Relaxed surfaces of Ca13Au7 (R-3)

Miller indices refer to the conventional cell with roughly a = 15.2 Å, c = 10.3 Å. A slab's termination, or an adsorbate's site, needn't be the most stable one. Unless it was free, the lattice is the bulk crystal's, which may come from another functional.

A (11-20) slab (14 Au and 26 Ca atoms), relaxed in r2SCAN:
40
Lattice="9.334 0 0 3.7652 9.5528 0 0 0 30.5605" pbc="T T F"
Ca 5.404 5.112 7.766
Ca 9.132 3.79 8.844
Au 6.399 2.761 9.121
Ca 8.169 7.742 9.291
Au 5.273 7.269 9.686
Ca 3.607 2.218 9.988
Ca 2.701 6.142 10.52
Ca 7.541 0.654 10.894
Au 9.212 5.661 11.017
Ca 6.35 4.804 11.364
Au 4.729 0.025 11.531
Ca 5.703 8.806 12.17
Au 3.608 3.994 12.326
Ca 10.118 3.411 12.711
Au 7.359 2.513 13.167
Ca 9.464 7.463 13.317
Au 6.724 6.559 13.818
Ca 4.611 1.761 13.913
Ca 3.854 5.984 14.441
Ca 8.444 0.484 15.001
Ca 7.44 4.293 15.559
Ca 6.461 8.345 16.119
Ca 1.939 3.016 16.648
Au 3.591 7.77 16.742
Ca 10.185 6.866 17.244
Au 8.525 2.264 17.393
Ca 5.765 1.365 17.85
Au 2.941 0.782 18.235
Ca 4.612 5.523 18.391
Au 11.154 4.751 19.03
Ca 3.965 9.525 19.196
Au 10.437 8.668 19.544
Ca 8.342 4.122 19.667
Ca 7.614 8.187 20.04
Ca 2.943 2.559 20.572
Au 5.041 7.06 20.874
Ca 11.48 6.587 21.269
Au 9.485 2.015 21.439
Ca 6.752 0.986 21.717
Ca 4.91 9.217 22.794

A (3-1-21) slab (21 Au and 39 Ca atoms), relaxed in r2SCAN with the first 20 atoms held:
60
Lattice="9.334 0 0 0.9808 16.1828 0 0 0 27.9496" pbc="T T F"
Ca 8.421 4.44 11.949
Au 5.605 3.563 12.141
Ca 2.852 2.545 12.281
Au 9.402 1.714 12.445
Ca 6.55 0.734 12.624
Au 4.678 15.938 12.803
Ca 1.894 15.107 12.967
Au 8.475 14.088 13.107
Ca 5.659 13.212 13.299
Ca 9.396 11.389 13.687
Ca 3.745 9.548 14.014
Au 0.936 8.614 14.098
Ca 7.486 7.701 14.332
Ca 1.889 5.871 14.649
Au 8.432 4.964 14.844
Ca 5.641 4.057 15.039
Ca 9.379 2.226 15.356
Au 6.594 1.313 15.589
Ca 3.785 0.38 15.673
Ca 8.449 14.721 16
Au 2.683 11.369 7.718
Ca 5.572 12.015 7.669
Au 6.565 9.29 8.011
Ca 9.345 10.172 8.043
Ca 3.671 8.563 8.271
Au 0.911 7.4 8.433
Au 4.64 5.67 8.56
Ca 7.464 6.552 8.609
Ca 1.901 4.734 9.046
Ca 5.593 2.961 9.305
Au 6.542 0.189 9.608
Ca 9.303 1.154 9.648
Ca 4.722 15.431 9.938
Ca 8.466 13.616 10.212
Au 5.682 12.716 10.428
Ca 2.889 11.78 10.591
Ca 6.621 9.951 10.87
Au 3.857 9.047 11.168
Ca 1.043 8.061 11.257
Ca 4.688 6.245 11.45
Ca 2.822 12.92 16.445
Au 9.346 11.988 16.556
Ca 6.588 10.977 16.73
Au 3.791 10.178 16.847
Ca 0.971 9.162 17.148
Au 7.466 8.174 17.226
Ca 4.679 7.394 17.406
Au 1.982 6.29 17.568
Ca 8.5 5.476 17.721
Ca 2.872 3.614 18.042
Ca 6.517 1.742 18.378
Ca 0.937 0.024 18.592
Au 3.725 0.879 18.55
Ca 5.635 14.315 18.923
Au 2.847 13.552 19.31
Ca 9.406 12.541 19.383
Ca 3.712 10.762 19.684
Ca 7.499 8.912 19.984
Au 0.94 9.81 20.131
Ca 1.936 7.099 20.301

A (02-21) slab (14 Au and 26 Ca atoms), relaxed in r2SCAN with the first 14 atoms held:
40
Lattice="11.0575 0 0 -0.8279 11.0265 0 0 0 25.5938" pbc="T T F"
Ca 10.27 2.293 10.855
Ca -0.015 9.462 11.329
Au 6.288 7.639 11.509
Ca 1.561 5.647 11.715
Au 7.975 3.698 11.962
Ca 3.184 1.835 12.165
Ca 3.908 8.987 12.584
Ca 5.529 5.129 13.01
Ca 7.15 1.271 13.436
Ca 7.874 8.423 13.855
Au 3.083 6.561 14.057
Ca 9.497 4.612 14.305
Au 4.769 2.62 14.511
Ca 0.015 0.797 14.691
Ca 10.197 10.975 7.765
Ca 0.744 7.214 8.136
Ca 2.325 3.296 8.491
Au 8.595 1.402 8.563
Ca 3.067 10.526 8.872
Au 9.366 8.507 9.045
Ca 4.723 6.684 9.239
Ca 6.276 2.764 9.753
Au 1.598 0.907 9.912
Ca 7.081 10.061 10.1
Au 2.395 8.081 10.268
Au 3.938 4.258 10.631
Ca 8.639 6.141 10.558
Ca 0.824 7.961 15.113
Au 7.04 6.065 15.412
Ca 2.393 4.025 15.487
Au 8.69 2.162 15.742
Ca 4.014 0.202 15.877
Au 9.553 9.369 16.12
Ca 4.639 7.536 16.355
Ca 6.377 3.576 16.754
Au 1.647 1.589 16.986
Ca 7.152 10.716 17.043
Au 2.271 8.98 17.412
Ca 8.773 6.937 17.467
Ca 10.337 3.041 17.85

A (4-1-32) slab with H added as an adsorbate (21 Au, 39 Ca and 1 H atoms), relaxed in r2SCAN with the first 40 atoms held:
61
Lattice="9.334 0 0 -1.8036 24.3157 0 0 0 21.0617" pbc="T T F"
Au 4.641 4.661 6.223
Au 4.766 23.426 6.23
Ca 3.714 7.53 6.324
Au 6.569 8.476 6.273
Au 2.759 10.411 6.259
Au 2.843 19.545 6.251
Ca 0.016 0.031 6.423
Ca 5.584 1.88 6.441
Au 0.881 6.526 6.401
Ca 5.586 11.271 6.407
Au 1.039 15.943 6.359
Ca 5.616 20.586 6.355
Ca 1.989 22.377 6.392
Ca 7.434 5.643 6.483
Ca 0.012 9.381 6.53
Ca 7.577 15.036 6.498
Ca 1.863 3.757 6.612
Ca 1.894 13.161 6.615
Ca 3.833 16.814 6.574
Ca 0.062 18.718 6.612
Ca 4.681 4.718 9.16
Au 3.769 7.512 9.242
Ca 6.539 8.465 9.198
Ca 2.86 10.322 9.185
Ca 2.919 19.641 9.18
Au 5.718 20.561 9.227
Au 0.045 0.143 9.27
Ca 2.849 0.89 9.287
Au 5.577 1.957 9.335
Ca 0.96 6.591 9.293
Au 5.648 11.259 9.281
Au 7.527 15.006 9.319
Ca 1.001 15.927 9.269
Ca -0.887 21.628 9.275
Au 1.916 22.375 9.292
Ca 4.746 23.417 9.281
Ca 8.377 2.877 9.382
Ca -0.899 12.196 9.376
Ca 4.756 14.053 9.363
Ca 6.615 17.799 9.402
H 7.281 8.066 11.374
Ca 7.352 5.837 11.813
Ca -0.156 9.232 11.832
Ca 1.991 3.757 11.894
Ca 1.91 13.112 12.026
Ca 0.091 18.753 11.952
Ca 3.562 7.571 12.055
Ca 5.644 11.321 12.145
Ca 3.839 16.928 12.071
Ca 5.732 20.663 12.12
Ca 1.936 22.517 12.143
Ca 9.282 0.238 12.172
Ca 5.76 1.984 12.208
Au 0.861 6.46 12.222
Ca 7.563 14.979 12.242
Au 1.073 15.977 12.17
Au 8.503 3.137 12.299
Au -0.83 12.051 12.293
Au 4.672 14.1 12.283
Au 6.642 17.863 12.337
Au 4.724 23.436 12.328

A (4-1-32) slab with H added as an adsorbate (21 Au, 39 Ca and 1 H atoms), relaxed in r2SCAN with the first 40 atoms held:
61
Lattice="9.334 0 0 -1.8036 24.3157 0 0 0 21.0617" pbc="T T F"
Au 4.641 4.661 6.223
Au 4.766 23.426 6.23
Ca 3.714 7.53 6.324
Au 6.569 8.476 6.273
Au 2.759 10.411 6.259
Au 2.843 19.545 6.251
Ca 0.016 0.031 6.423
Ca 5.584 1.88 6.441
Au 0.881 6.526 6.401
Ca 5.586 11.271 6.407
Au 1.039 15.943 6.359
Ca 5.616 20.586 6.355
Ca 1.989 22.377 6.392
Ca 7.434 5.643 6.483
Ca 0.012 9.381 6.53
Ca 7.577 15.036 6.498
Ca 1.863 3.757 6.612
Ca 1.894 13.161 6.615
Ca 3.833 16.814 6.574
Ca 0.062 18.718 6.612
Ca 4.681 4.718 9.16
Au 3.769 7.512 9.242
Ca 6.539 8.465 9.198
Ca 2.86 10.322 9.185
Ca 2.919 19.641 9.18
Au 5.718 20.561 9.227
Au 0.045 0.143 9.27
Ca 2.849 0.89 9.287
Au 5.577 1.957 9.335
Ca 0.96 6.591 9.293
Au 5.648 11.259 9.281
Au 7.527 15.006 9.319
Ca 1.001 15.927 9.269
Ca -0.887 21.628 9.275
Au 1.916 22.375 9.292
Ca 4.746 23.417 9.281
Ca 8.377 2.877 9.382
Ca -0.899 12.196 9.376
Ca 4.756 14.053 9.363
Ca 6.615 17.799 9.402
H 6.983 8.457 11.657
Ca -0.125 9.19 11.836
Ca 2.14 3.684 11.885
Ca 7.09 6.02 11.852
Ca 1.964 13.041 12.045
Ca 0.125 18.709 11.966
Ca 3.342 7.443 12.058
Ca 5.767 10.913 12.103
Ca 3.919 16.696 12.106
Ca 5.712 20.66 12.119
Ca 1.945 22.628 12.138
Ca 9.278 0.387 12.17
Ca 5.877 2.069 12.206
Au 8.582 3.433 12.247
Au 0.64 6.238 12.159
Ca 7.585 14.946 12.241
Au 1.098 15.916 12.166
Au -0.812 12.013 12.298
Au 4.803 13.798 12.255
Au 6.652 17.85 12.328
Au 4.763 23.482 12.324

A (4-1-32) slab with H added as an adsorbate (21 Au, 39 Ca and 1 H atoms), relaxed in r2SCAN with the first 40 atoms held:
61
Lattice="9.334 0 0 -1.8036 24.3157 0 0 0 21.0617" pbc="T T F"
Au 4.641 4.661 6.223
Au 4.766 23.426 6.23
Ca 3.714 7.53 6.324
Au 6.569 8.476 6.273
Au 2.759 10.411 6.259
Au 2.843 19.545 6.251
Ca 0.016 0.031 6.423
Ca 5.584 1.88 6.441
Au 0.881 6.526 6.401
Ca 5.586 11.271 6.407
Au 1.039 15.943 6.359
Ca 5.616 20.586 6.355
Ca 1.989 22.377 6.392
Ca 7.434 5.643 6.483
Ca 0.012 9.381 6.53
Ca 7.577 15.036 6.498
Ca 1.863 3.757 6.612
Ca 1.894 13.161 6.615
Ca 3.833 16.814 6.574
Ca 0.062 18.718 6.612
Ca 4.681 4.718 9.16
Au 3.769 7.512 9.242
Ca 6.539 8.465 9.198
Ca 2.86 10.322 9.185
Ca 2.919 19.641 9.18
Au 5.718 20.561 9.227
Au 0.045 0.143 9.27
Ca 2.849 0.89 9.287
Au 5.577 1.957 9.335
Ca 0.96 6.591 9.293
Au 5.648 11.259 9.281
Au 7.527 15.006 9.319
Ca 1.001 15.927 9.269
Ca -0.887 21.628 9.275
Au 1.916 22.375 9.292
Ca 4.746 23.417 9.281
Ca 8.377 2.877 9.382
Ca -0.899 12.196 9.376
Ca 4.756 14.053 9.363
Ca 6.615 17.799 9.402
Ca 2.269 3.467 11.844
H 2.45 0.835 11.874
Ca 7.239 5.857 11.935
Ca 0.1 9.182 11.971
Ca 1.943 13.152 12.045
Ca 0.143 18.842 11.967
Ca 0.098 0.336 12.135
Ca 3.541 7.314 12.063
Ca 3.913 16.814 12.088
Ca 5.696 20.692 12.117
Ca 1.902 23.05 12.083
Ca 6.041 2.096 12.201
Au 8.739 3.341 12.249
Au 0.804 6.15 12.156
Ca 5.735 11.138 12.15
Ca 7.611 14.955 12.233
Au 1.09 16.039 12.163
Au -0.758 11.99 12.29
Au 4.761 13.962 12.279
Au 6.694 17.891 12.323
Au 4.822 23.527 12.304

A (4-1-32) slab with CO added as an adsorbate (21 Au, 1 C, 39 Ca and 1 O atoms), relaxed in r2SCAN with the first 40 atoms held:
62
Lattice="9.334 0 0 -1.8036 24.3157 0 0 0 21.0617" pbc="T T F"
Au 4.641 4.661 6.223
Au 4.766 23.426 6.23
Ca 3.714 7.53 6.324
Au 6.569 8.476 6.273
Au 2.759 10.411 6.259
Au 2.843 19.545 6.251
Ca 0.016 0.031 6.423
Ca 5.584 1.88 6.441
Au 0.881 6.526 6.401
Ca 5.586 11.271 6.407
Au 1.039 15.943 6.359
Ca 5.616 20.586 6.355
Ca 1.989 22.377 6.392
Ca 7.434 5.643 6.483
Ca 0.012 9.381 6.53
Ca 7.577 15.036 6.498
Ca 1.863 3.757 6.612
Ca 1.894 13.161 6.615
Ca 3.833 16.814 6.574
Ca 0.062 18.718 6.612
Ca 4.681 4.718 9.16
Au 3.769 7.512 9.242
Ca 6.539 8.465 9.198
Ca 2.86 10.322 9.185
Ca 2.919 19.641 9.18
Au 5.718 20.561 9.227
Au 0.045 0.143 9.27
Ca 2.849 0.89 9.287
Au 5.577 1.957 9.335
Ca 0.96 6.591 9.293
Au 5.648 11.259 9.281
Au 7.527 15.006 9.319
Ca 1.001 15.927 9.269
Ca -0.887 21.628 9.275
Au 1.916 22.375 9.292
Ca 4.746 23.417 9.281
Ca 8.377 2.877 9.382
Ca -0.899 12.196 9.376
Ca 4.756 14.053 9.363
Ca 6.615 17.799 9.402
O 7.086 8.537 11.616
C 5.74 8.156 11.769
Ca -0.134 9.176 11.792
Ca 2.143 3.7 11.855
Ca 7.061 6.14 11.966
Ca 1.967 13.034 12.031
Ca 0.123 18.698 11.965
Ca 3.602 7.497 12.14
Ca 5.817 10.589 12.116
Ca 3.959 16.577 12.127
Ca 5.7 20.66 12.12
Ca 1.938 22.643 12.139
Ca 9.267 0.406 12.167
Ca 5.876 2.075 12.207
Au 8.587 3.455 12.237
Au 0.711 6.254 12.165
Au 4.864 13.636 12.221
Ca 7.584 14.952 12.234
Au 1.108 15.905 12.164
Au -0.828 12.035 12.29
Au 6.646 17.847 12.331
Au 4.758 23.487 12.32

A (4-1-32) slab with CO added as an adsorbate (21 Au, 1 C, 39 Ca and 1 O atoms), relaxed in r2SCAN with the first 40 atoms held:
62
Lattice="9.334 0 0 -1.8036 24.3157 0 0 0 21.0617" pbc="T T F"
Au 4.641 4.661 6.223
Au 4.766 23.426 6.23
Ca 3.714 7.53 6.324
Au 6.569 8.476 6.273
Au 2.759 10.411 6.259
Au 2.843 19.545 6.251
Ca 0.016 0.031 6.423
Ca 5.584 1.88 6.441
Au 0.881 6.526 6.401
Ca 5.586 11.271 6.407
Au 1.039 15.943 6.359
Ca 5.616 20.586 6.355
Ca 1.989 22.377 6.392
Ca 7.434 5.643 6.483
Ca 0.012 9.381 6.53
Ca 7.577 15.036 6.498
Ca 1.863 3.757 6.612
Ca 1.894 13.161 6.615
Ca 3.833 16.814 6.574
Ca 0.062 18.718 6.612
Ca 4.681 4.718 9.16
Au 3.769 7.512 9.242
Ca 6.539 8.465 9.198
Ca 2.86 10.322 9.185
Ca 2.919 19.641 9.18
Au 5.718 20.561 9.227
Au 0.045 0.143 9.27
Ca 2.849 0.89 9.287
Au 5.577 1.957 9.335
Ca 0.96 6.591 9.293
Au 5.648 11.259 9.281
Au 7.527 15.006 9.319
Ca 1.001 15.927 9.269
Ca -0.887 21.628 9.275
Au 1.916 22.375 9.292
Ca 4.746 23.417 9.281
Ca 8.377 2.877 9.382
Ca -0.899 12.196 9.376
Ca 4.756 14.053 9.363
Ca 6.615 17.799 9.402
O 2.579 1.677 11.8
C 3.142 0.407 11.91
Ca 1.632 3.655 11.865
Ca 0.133 18.87 11.95
Ca 7.458 5.373 12.033
Ca 0.032 9.348 11.962
Ca 1.925 13.206 12.045
Ca 3.68 7.273 12.065
Ca 3.889 16.957 12.083
Ca 5.841 20.916 12.094
Ca 0.762 0.112 12.154
Ca 4.986 1.925 12.206
Au 8.075 2.396 12.196
Au 0.822 6.535 12.175
Ca 5.686 11.293 12.153
Ca 7.575 15.083 12.236
Au 1.091 16.079 12.162
Ca 2.308 22.723 12.174
Au 5.235 23.958 12.171
Au -0.812 12.139 12.301
Au 4.718 14.104 12.281
Au 6.662 18.031 12.32

A (4-1-32) slab (21 Au and 39 Ca atoms), relaxed in r2SCAN with the first 40 atoms held:
60
Lattice="9.334 0 0 -1.8036 24.3157 0 0 0 21.0617" pbc="T T F"
Au 4.641 4.661 6.223
Au 4.766 23.426 6.23
Ca 3.714 7.53 6.324
Au 6.569 8.476 6.273
Au 2.759 10.411 6.259
Au 2.843 19.545 6.251
Ca 0.016 0.031 6.423
Ca 5.584 1.88 6.441
Au 0.881 6.526 6.401
Ca 5.586 11.271 6.407
Au 1.039 15.943 6.359
Ca 5.616 20.586 6.355
Ca 1.989 22.377 6.392
Ca 7.434 5.643 6.483
Ca 0.012 9.381 6.53
Ca 7.577 15.036 6.498
Ca 1.863 3.757 6.612
Ca 1.894 13.161 6.615
Ca 3.833 16.814 6.574
Ca 0.062 18.718 6.612
Ca 4.681 4.718 9.16
Au 3.769 7.512 9.242
Ca 6.539 8.465 9.198
Ca 2.86 10.322 9.185
Ca 2.919 19.641 9.18
Au 5.718 20.561 9.227
Au 0.045 0.143 9.27
Ca 2.849 0.89 9.287
Au 5.577 1.957 9.335
Ca 0.96 6.591 9.293
Au 5.648 11.259 9.281
Au 7.527 15.006 9.319
Ca 1.001 15.927 9.269
Ca -0.887 21.628 9.275
Au 1.916 22.375 9.292
Ca 4.746 23.417 9.281
Ca 8.377 2.877 9.382
Ca -0.899 12.196 9.376
Ca 4.756 14.053 9.363
Ca 6.615 17.799 9.402
Ca 0.07 9.355 11.944
Ca 1.91 3.799 11.951
Ca 7.463 5.709 11.993
Ca 1.95 13.14 12.036
Ca 0.1 18.764 11.957
Ca 3.724 7.474 12.064
Ca 3.864 16.872 12.083
Ca 5.709 20.637 12.123
Ca 1.94 22.485 12.142
Ca 9.304 0.138 12.172
Ca 5.686 1.938 12.211
Au 0.926 6.574 12.196
Ca 5.714 11.242 12.155
Ca 7.581 14.989 12.24
Au 1.081 15.992 12.166
Au 8.46 2.974 12.31
Au -0.792 12.104 12.306
Au 4.729 14.039 12.287
Au 6.654 17.857 12.335
Au 4.72 23.41 12.331

A (4-1-32) slab (21 Au and 39 Ca atoms), relaxed in HSE06+D4 with the first 40 atoms held:
60
Lattice="9.334 0 0 -1.8036 24.3157 0 0 0 21.0617" pbc="T T F"
Au 4.641 4.661 6.223
Au 4.766 23.426 6.23
Ca 3.714 7.53 6.324
Au 6.569 8.476 6.273
Au 2.759 10.411 6.259
Au 2.843 19.545 6.251
Ca 0.016 0.031 6.423
Ca 5.584 1.88 6.441
Au 0.881 6.526 6.401
Ca 5.586 11.271 6.407
Au 1.039 15.943 6.359
Ca 5.616 20.586 6.355
Ca 1.989 22.377 6.392
Ca 7.434 5.643 6.483
Ca 0.012 9.381 6.53
Ca 7.577 15.036 6.498
Ca 1.863 3.757 6.612
Ca 1.894 13.161 6.615
Ca 3.833 16.814 6.574
Ca 0.062 18.718 6.612
Ca 4.681 4.718 9.16
Au 3.769 7.512 9.242
Ca 6.539 8.465 9.198
Ca 2.86 10.322 9.185
Ca 2.919 19.641 9.18
Au 5.718 20.561 9.227
Au 0.045 0.143 9.27
Ca 2.849 0.89 9.287
Au 5.577 1.957 9.335
Ca 0.96 6.591 9.293
Au 5.648 11.259 9.281
Au 7.527 15.006 9.319
Ca 1.001 15.927 9.269
Ca -0.887 21.628 9.275
Au 1.916 22.375 9.292
Ca 4.746 23.417 9.281
Ca 8.377 2.877 9.382
Ca -0.899 12.196 9.376
Ca 4.756 14.053 9.363
Ca 6.615 17.799 9.402
Ca 2.035 3.73 11.918
Ca 0.074 9.322 11.931
Ca 0.145 18.816 11.904
Ca 7.326 5.76 11.985
Ca 1.935 13.104 11.952
Ca 3.878 16.894 12.011
Ca 3.688 7.476 12.094
Ca 5.708 20.655 12.131
Ca -0.011 0.171 12.186
Ca 5.716 1.991 12.237
Au 0.866 6.473 12.202
Ca 5.681 11.164 12.166
Ca 7.571 14.978 12.246
Au 1.075 15.989 12.181
Ca 1.901 22.537 12.159
Au 8.518 3.07 12.321
Au -0.819 12.081 12.322
Au 4.72 14.016 12.29
Au 4.713 23.441 12.332
Au 6.694 17.87 12.351

A (4-1-32) slab with H added as an adsorbate (21 Au, 39 Ca and 1 H atoms), relaxed in HSE06+D4 with the first 40 atoms held:
61
Lattice="9.334 0 0 -1.8036 24.3157 0 0 0 21.0617" pbc="T T F"
Au 4.641 4.661 6.223
Au 4.766 23.426 6.23
Ca 3.714 7.53 6.324
Au 6.569 8.476 6.273
Au 2.759 10.411 6.259
Au 2.843 19.545 6.251
Ca 0.016 0.031 6.423
Ca 5.584 1.88 6.441
Au 0.881 6.526 6.401
Ca 5.586 11.271 6.407
Au 1.039 15.943 6.359
Ca 5.616 20.586 6.355
Ca 1.989 22.377 6.392
Ca 7.434 5.643 6.483
Ca 0.012 9.381 6.53
Ca 7.577 15.036 6.498
Ca 1.863 3.757 6.612
Ca 1.894 13.161 6.615
Ca 3.833 16.814 6.574
Ca 0.062 18.718 6.612
Ca 4.681 4.718 9.16
Au 3.769 7.512 9.242
Ca 6.539 8.465 9.198
Ca 2.86 10.322 9.185
Ca 2.919 19.641 9.18
Au 5.718 20.561 9.227
Au 0.045 0.143 9.27
Ca 2.849 0.89 9.287
Au 5.577 1.957 9.335
Ca 0.96 6.591 9.293
Au 5.648 11.259 9.281
Au 7.527 15.006 9.319
Ca 1.001 15.927 9.269
Ca -0.887 21.628 9.275
Au 1.916 22.375 9.292
Ca 4.746 23.417 9.281
Ca 8.377 2.877 9.382
Ca -0.899 12.196 9.376
Ca 4.756 14.053 9.363
Ca 6.615 17.799 9.402
Ca 2.327 3.409 11.811
H 2.447 0.864 11.868
Ca 7.155 5.878 11.909
Ca 0.093 9.159 11.935
Ca 1.92 13.123 11.992
Ca 3.934 16.836 12.039
Ca 0.2 18.936 11.954
Ca 0.113 0.326 12.149
Au 0.76 6.076 12.139
Ca 3.516 7.3 12.078
Ca 5.707 20.692 12.13
Ca 1.889 23.053 12.104
Ca 6.042 2.122 12.22
Ca 5.688 11.046 12.164
Ca 7.595 14.932 12.248
Au 1.075 16.057 12.177
Au 8.769 3.373 12.252
Au -0.797 11.968 12.302
Au 4.748 13.931 12.279
Au 6.754 17.891 12.334
Au 4.821 23.534 12.305

A (4-1-32) slab with CO added as an adsorbate (21 Au, 1 C, 39 Ca and 1 O atoms), relaxed in HSE06+D4 with the first 40 atoms held:
62
Lattice="9.334 0 0 -1.8036 24.3157 0 0 0 21.0617" pbc="T T F"
Au 4.641 4.661 6.223
Au 4.766 23.426 6.23
Ca 3.714 7.53 6.324
Au 6.569 8.476 6.273
Au 2.759 10.411 6.259
Au 2.843 19.545 6.251
Ca 0.016 0.031 6.423
Ca 5.584 1.88 6.441
Au 0.881 6.526 6.401
Ca 5.586 11.271 6.407
Au 1.039 15.943 6.359
Ca 5.616 20.586 6.355
Ca 1.989 22.377 6.392
Ca 7.434 5.643 6.483
Ca 0.012 9.381 6.53
Ca 7.577 15.036 6.498
Ca 1.863 3.757 6.612
Ca 1.894 13.161 6.615
Ca 3.833 16.814 6.574
Ca 0.062 18.718 6.612
Ca 4.681 4.718 9.16
Au 3.769 7.512 9.242
Ca 6.539 8.465 9.198
Ca 2.86 10.322 9.185
Ca 2.919 19.641 9.18
Au 5.718 20.561 9.227
Au 0.045 0.143 9.27
Ca 2.849 0.89 9.287
Au 5.577 1.957 9.335
Ca 0.96 6.591 9.293
Au 5.648 11.259 9.281
Au 7.527 15.006 9.319
Ca 1.001 15.927 9.269
Ca -0.887 21.628 9.275
Au 1.916 22.375 9.292
Ca 4.746 23.417 9.281
Ca 8.377 2.877 9.382
Ca -0.899 12.196 9.376
Ca 4.756 14.053 9.363
Ca 6.615 17.799 9.402
O 7.055 8.525 11.59
C 5.709 8.153 11.743
Ca 2.225 3.683 11.821
Ca -0.166 9.161 11.758
Ca 7.001 6.14 11.915
Ca 0.163 18.786 11.937
Ca 1.956 13.017 12.005
Ca 3.591 7.497 12.15
Ca 5.785 10.551 12.12
Ca 3.972 16.616 12.076
Ca 5.678 20.69 12.129
Ca 9.29 0.419 12.186
Ca 5.887 2.137 12.226
Au 8.636 3.505 12.238
Au 0.676 6.214 12.163
Au 4.87 13.622 12.228
Au 1.101 15.928 12.181
Ca 1.887 22.702 12.157
Au -0.862 12.039 12.313
Ca 7.573 14.968 12.251
Au 4.74 23.531 12.316
Au 6.681 17.882 12.351
